Relaxed structures from a DFT study of Mg at the coincidence interface of Mo(110) with Ti-terminated TiN(111)

They can include metastable forms and reference structures, such as a clean host or a free molecule. Learned potentials proposed many of the starting structures, and made any amorphous part.

A slab (MgMo84N39Ti52, net moment 6.6 μB), relaxed in r2SCAN with the first 40 atoms held:
176
Lattice="7.2762 2.5725 0 -1.819 12.8626 0 0 0 33.65" pbc="T T F"
N 1.835 0.884 12.577
N 0.319 3.456 12.578
N 3.259 3.461 12.578
N 6.189 3.461 12.577
N 1.681 6.017 12.583
N 4.643 6.024 12.578
N 0.082 8.575 12.595
N 3.031 8.578 12.595
N 5.992 8.583 12.59
N -1.424 11.161 12.583
N 1.496 11.155 12.588
N 4.421 11.15 12.592
N 2.935 13.741 12.579
Ti 1.846 2.611 13.77
Ti 4.768 2.605 13.777
Ti 0.226 5.182 13.75
Ti 3.209 5.189 13.752
Ti 6.176 5.189 13.76
Ti 1.546 7.737 13.759
Ti 4.521 7.745 13.751
Ti -0.001 10.304 13.781
Ti 2.92 10.304 13.777
Ti 5.861 10.306 13.769
Ti -1.424 12.889 13.78
Ti 1.472 12.885 13.781
Ti 4.369 12.88 13.781
Mo 1.382 1.33 16.116
Mo 5.931 3.897 16.137
Mo -0.294 6.532 16.12
Mo 2.426 6.517 16.117
Mo 5.132 6.501 16.129
Mo -1.203 9.114 16.118
Mo 1.534 9.121 16.127
Mo 4.26 9.118 16.127
Mo 0.562 11.66 16.099
Mo 3.323 11.675 16.106
Mo 2.311 14.204 16.103
Mo 5.072 14.217 16.098
Mo 0.544 3.909 16.151
Mo 3.229 3.897 16.155
Mg 5.675 11.897 4.215
Ti 1.79 2.609 6.492
Ti 4.728 2.601 6.494
Ti 0.249 5.175 6.493
Ti 3.195 5.173 6.49
Ti 6.129 5.179 6.494
Ti 4.596 7.748 6.488
Ti 1.634 7.753 6.484
Ti 0.09 10.313 6.515
Ti 3.059 10.336 6.481
Ti -1.432 12.883 6.486
Ti 1.516 12.898 6.488
Ti 5.99 10.329 6.552
Ti 4.453 12.899 6.556
N 0.34 1.741 7.627
N 3.275 1.744 7.632
N 1.739 4.32 7.629
N 4.68 4.316 7.631
N 0.203 6.882 7.64
N 3.135 6.893 7.622
N 6.077 6.889 7.632
N 1.599 9.461 7.624
N 4.525 9.455 7.634
N 0.058 12.037 7.63
N 2.985 12.03 7.641
N 4.393 14.616 7.644
N 5.933 12.033 7.673
Ti 1.823 0.881 8.846
Ti 0.289 3.458 8.847
Ti 3.228 3.458 8.848
Ti 1.682 6.03 8.848
Ti 4.622 6.031 8.846
Ti 3.075 8.601 8.843
Ti 6.165 3.457 8.851
Ti 0.141 8.598 8.868
Ti 6.018 8.595 8.858
Ti -1.398 11.174 8.87
Ti 1.54 11.17 8.851
Ti 4.47 11.167 8.874
Ti 2.935 13.748 8.86
N 1.788 2.6 10.111
N 4.722 2.602 10.115
N 0.243 5.166 10.112
N 3.187 5.168 10.11
N 6.127 5.173 10.11
N 1.629 7.735 10.118
N 4.57 7.738 10.113
N 0.081 10.312 10.126
N 3.013 10.306 10.122
N 5.959 10.308 10.126
N -1.441 12.894 10.119
N 1.488 12.887 10.117
N 4.421 12.887 10.127
Ti 0.354 1.743 11.384
Ti 3.288 1.742 11.384
Ti 1.744 4.31 11.378
Ti 4.69 4.313 11.381
Ti 0.168 6.868 11.377
Ti 3.118 6.873 11.372
Ti 6.07 6.878 11.375
Ti 1.562 9.44 11.378
Ti 4.5 9.438 11.378
Ti 0.051 12.024 11.381
Ti 2.976 12.02 11.381
Ti 5.905 12.015 11.386
Ti 4.399 14.601 11.385
Mo 2.362 2.641 18.341
Mo 5.093 2.641 18.331
Mo 0.579 7.797 18.343
Mo -0.346 10.374 18.319
Mo 2.39 10.373 18.323
Mo 5.124 10.371 18.331
Mo -1.272 12.935 18.322
Mo 1.461 12.94 18.317
Mo 4.195 12.944 18.316
Mo -0.367 2.645 18.351
Mo 1.465 5.224 18.371
Mo 4.184 5.221 18.363
Mo 3.304 7.796 18.357
Mo 6.023 7.797 18.369
Mo 1.462 1.359 20.56
Mo 0.561 3.932 20.572
Mo 3.287 3.93 20.569
Mo 6.012 3.93 20.565
Mo -0.352 6.513 20.569
Mo 2.378 6.511 20.572
Mo 5.108 6.507 20.573
Mo -1.256 9.084 20.556
Mo 1.471 9.085 20.561
Mo 4.197 9.086 20.565
Mo 0.56 11.653 20.552
Mo 3.291 11.654 20.553
Mo 2.373 14.223 20.556
Mo 5.105 14.224 20.553
Mo -0.35 2.649 22.802
Mo 2.379 2.649 22.799
Mo 5.108 2.648 22.796
Mo 1.469 5.223 22.801
Mo 4.198 5.223 22.802
Mo 0.559 7.796 22.798
Mo 3.288 7.796 22.799
Mo 6.017 7.796 22.8
Mo -0.351 10.367 22.791
Mo 2.378 10.368 22.793
Mo 5.107 10.369 22.796
Mo -1.259 12.938 22.794
Mo 1.469 12.938 22.792
Mo 4.197 12.939 22.791
Mo 1.47 1.361 25.036
Mo 0.56 3.934 25.041
Mo 3.29 3.934 25.039
Mo 6.018 3.934 25.038
Mo -0.352 6.51 25.04
Mo 2.377 6.509 25.041
Mo 5.107 6.508 25.041
Mo -1.261 9.083 25.035
Mo 1.467 9.084 25.036
Mo 4.195 9.083 25.038
Mo 0.559 11.654 25.032
Mo 3.287 11.655 25.033
Mo 2.379 14.225 25.034
Mo 5.107 14.226 25.033
Mo -0.346 2.65 27.163
Mo 2.382 2.649 27.163
Mo 5.11 2.649 27.162
Mo 1.47 5.223 27.163
Mo 4.2 5.223 27.163
Mo 0.556 7.796 27.162
Mo 3.286 7.796 27.162
Mo 6.016 7.796 27.163
Mo -0.353 10.368 27.161
Mo 2.375 10.368 27.161
Mo 5.103 10.369 27.162
Mo -1.258 12.939 27.161
Mo 1.469 12.939 27.161
Mo 4.196 12.939 27.161

A slab (MgMo83N39Ti52, net moment 8.1 μB), relaxed in r2SCAN with the first 40 atoms held:
175
Lattice="7.2762 2.5725 0 -1.819 12.8626 0 0 0 33.65" pbc="T T F"
N 1.835 0.884 12.577
N 0.319 3.456 12.578
N 3.259 3.461 12.578
N 6.189 3.461 12.577
N 1.681 6.017 12.583
N 4.643 6.024 12.578
N 0.082 8.575 12.595
N 3.031 8.578 12.595
N 5.992 8.583 12.59
N -1.424 11.161 12.583
N 1.496 11.155 12.588
N 4.421 11.15 12.592
N 2.935 13.741 12.579
Ti 1.846 2.611 13.77
Ti 4.768 2.605 13.777
Ti 0.226 5.182 13.75
Ti 3.209 5.189 13.752
Ti 6.176 5.189 13.76
Ti 1.546 7.737 13.759
Ti 4.521 7.745 13.751
Ti -0.001 10.304 13.781
Ti 2.92 10.304 13.777
Ti 5.861 10.306 13.769
Ti -1.424 12.889 13.78
Ti 1.472 12.885 13.781
Ti 4.369 12.88 13.781
Mo 1.382 1.33 16.116
Mo 5.931 3.897 16.137
Mo -0.294 6.532 16.12
Mo 2.426 6.517 16.117
Mo 5.132 6.501 16.129
Mo -1.203 9.114 16.118
Mo 1.534 9.121 16.127
Mo 4.26 9.118 16.127
Mo 0.562 11.66 16.099
Mo 3.323 11.675 16.106
Mo 2.311 14.204 16.103
Mo 5.072 14.217 16.098
Mo 0.544 3.909 16.151
Mo 3.229 3.897 16.155
Ti 1.795 2.604 6.5
Ti 4.732 2.603 6.501
Ti 0.252 5.179 6.499
Ti 3.193 5.178 6.499
Ti 6.132 5.177 6.5
Ti 1.647 7.751 6.5
Ti 4.588 7.751 6.5
Ti 0.105 10.322 6.502
Ti 3.043 10.323 6.502
Ti 5.983 10.323 6.502
Ti -1.427 12.893 6.501
Ti 1.509 12.893 6.502
Ti 4.445 12.894 6.502
N 0.342 1.745 7.635
N 3.278 1.745 7.637
N 1.742 4.319 7.634
N 4.68 4.319 7.634
N 0.196 6.889 7.636
N 3.137 6.89 7.635
N 6.078 6.891 7.634
N 1.591 9.459 7.639
N 4.531 9.46 7.637
N 0.055 12.033 7.64
N 2.992 12.032 7.64
N 5.929 12.031 7.64
N 4.395 14.606 7.638
Ti 1.824 0.884 8.855
Ti 0.289 3.459 8.851
Ti 3.228 3.459 8.852
Ti 6.165 3.458 8.854
Ti 1.683 6.03 8.852
Ti 4.625 6.031 8.851
Ti 0.136 8.598 8.857
Ti 3.076 8.599 8.855
Ti 6.017 8.601 8.854
Ti -1.401 11.171 8.857
Ti 1.536 11.17 8.858
Ti 4.473 11.169 8.858
Ti 2.94 13.745 8.856
N 1.789 2.6 10.114
N 4.723 2.6 10.116
N 0.242 5.168 10.114
N 3.186 5.169 10.113
N 6.127 5.171 10.112
N 1.625 7.738 10.118
N 4.571 7.739 10.115
N 0.079 10.311 10.122
N 3.017 10.31 10.122
N 5.958 10.31 10.121
N -1.441 12.889 10.118
N 1.49 12.887 10.12
N 4.422 12.885 10.121
Ti 0.354 1.743 11.386
Ti 3.289 1.742 11.386
Ti 1.744 4.31 11.38
Ti 4.69 4.313 11.383
Ti 0.168 6.868 11.377
Ti 3.118 6.874 11.375
Ti 6.07 6.877 11.376
Ti 1.562 9.44 11.381
Ti 4.5 9.439 11.379
Ti 0.05 12.024 11.383
Ti 2.976 12.02 11.382
Ti 5.905 12.016 11.381
Ti 4.399 14.601 11.385
Mo -0.367 2.646 18.346
Mo 2.363 2.639 18.344
Mo 5.095 2.64 18.331
Mo 0.58 7.8 18.345
Mo -0.347 10.377 18.317
Mo 2.389 10.376 18.326
Mo 5.123 10.374 18.331
Mo -1.269 12.935 18.324
Mo 1.464 12.939 18.316
Mo 4.196 12.945 18.319
Mo 1.466 5.225 18.367
Mo 4.186 5.22 18.365
Mo 3.306 7.797 18.353
Mo 6.024 7.8 18.371
Mo 1.465 1.361 20.553
Mo 0.563 3.932 20.569
Mo 3.291 3.931 20.564
Mo 6.018 3.927 20.566
Mo -0.353 6.515 20.564
Mo 2.379 6.513 20.568
Mo 5.11 6.508 20.567
Mo -1.255 9.086 20.56
Mo 1.471 9.086 20.553
Mo 4.194 9.093 20.567
Mo 0.562 11.654 20.561
Mo 3.294 11.658 20.561
Mo 2.375 14.223 20.56
Mo 5.106 14.223 20.561
Mo -0.35 2.647 22.793
Mo 2.379 2.642 22.802
Mo 5.104 2.647 22.796
Mo 1.472 5.225 22.784
Mo 4.198 5.223 22.79
Mo 0.565 7.807 22.801
Mo 3.293 7.803 22.79
Mo 6.021 7.8 22.788
Mo -0.345 10.369 22.795
Mo 2.387 10.379 22.803
Mo 5.115 10.375 22.796
Mo -1.264 12.932 22.804
Mo 1.467 12.942 22.796
Mo 4.199 12.942 22.792
Mo 1.464 1.368 25.02
Mo 0.56 3.939 25.024
Mo 3.278 3.94 25.014
Mo 6.011 3.941 25.032
Mo -0.334 6.51 25.015
Mo 2.384 6.51 25.025
Mo 5.11 6.511 25.027
Mo 1.479 9.082 25.021
Mo 4.208 9.082 25.032
Mo 0.562 11.657 25.031
Mo 3.285 11.652 25.028
Mo 5.115 14.234 25.027
Mo -1.279 9.102 25.065
Mo 2.402 14.212 25.065
Mo -0.326 2.645 27.145
Mo 5.047 2.758 27.14
Mo 1.474 5.226 27.148
Mo 3.271 7.806 27.145
Mo -0.23 10.338 27.139
Mo 5.171 10.268 27.139
Mo 1.353 12.975 27.139
Mo 2.375 2.659 27.166
Mo 4.204 5.25 27.161
Mo 0.57 7.793 27.164
Mo 6.019 7.774 27.16
Mo 2.4 10.406 27.164
Mo -1.277 12.908 27.164
Mg 4.199 12.944 27.622
